Relaxed crystal structures

Pb2SiO6 (C2/c), relaxed in r2SCAN:
{"group": "C2/c", "cell": {"a": 9.592, "b": 12.821, "c": 4.264, "beta": 115.67}, "sites": [["Pb", "8f", 0.1583, 0.1097, 0.1523], ["Si", "4e", 0, 0.338, 0.25], ["O", "8f", 0.1108, 0.415, 0.5652], ["O", "8f", 0.113, 0.268, 0.1351], ["O", "8f", 0.109, 0.0754, 0.6131]]}

Sn2SiO6 (C2/c), relaxed in r2SCAN:
{"group": "C2/c", "cell": {"a": 11.622, "b": 9.899, "c": 7.344, "beta": 132.95}, "sites": [["Sn", "8f", 0.1477, 0.0701, 0.2731], ["Si", "4e", 0, 0.3562, 0.25], ["O", "8f", 0.1259, 0.451, 0.4929], ["O", "8f", 0.099, 0.2626, 0.2129], ["O", "8f", 0.0999, 0.0203, 0.4839]]}

SnGe2O6 (Ibam), relaxed in r2SCAN:
{"group": "Ibam", "cell": {"a": 5.063, "b": 11.597, "c": 10.162}, "sites": [["Sn", "4a", 0, 0, 0.25], ["Ge", "8j", 0.1524, 0.1699, 0], ["O", "8j", 0.1898, 0.8039, 0], ["O", "16k", 0.2331, 0.0934, 0.1416]]}

Pb2SnO6 (C2/c), relaxed in r2SCAN:
{"group": "C2/c", "cell": {"a": 8.79, "b": 10.878, "c": 5.112, "beta": 105.36}, "sites": [["Pb", "8f", 0.333, -0.1032, 0.4863], ["Sn", "4e", 0, 0.095, 0.25], ["O", "8f", 0.099, 0.4091, 0.5734], ["O", "8f", 0.136, 0.2093, 0.1022], ["O", "8f", 0.141, 0.0432, 0.6302]]}
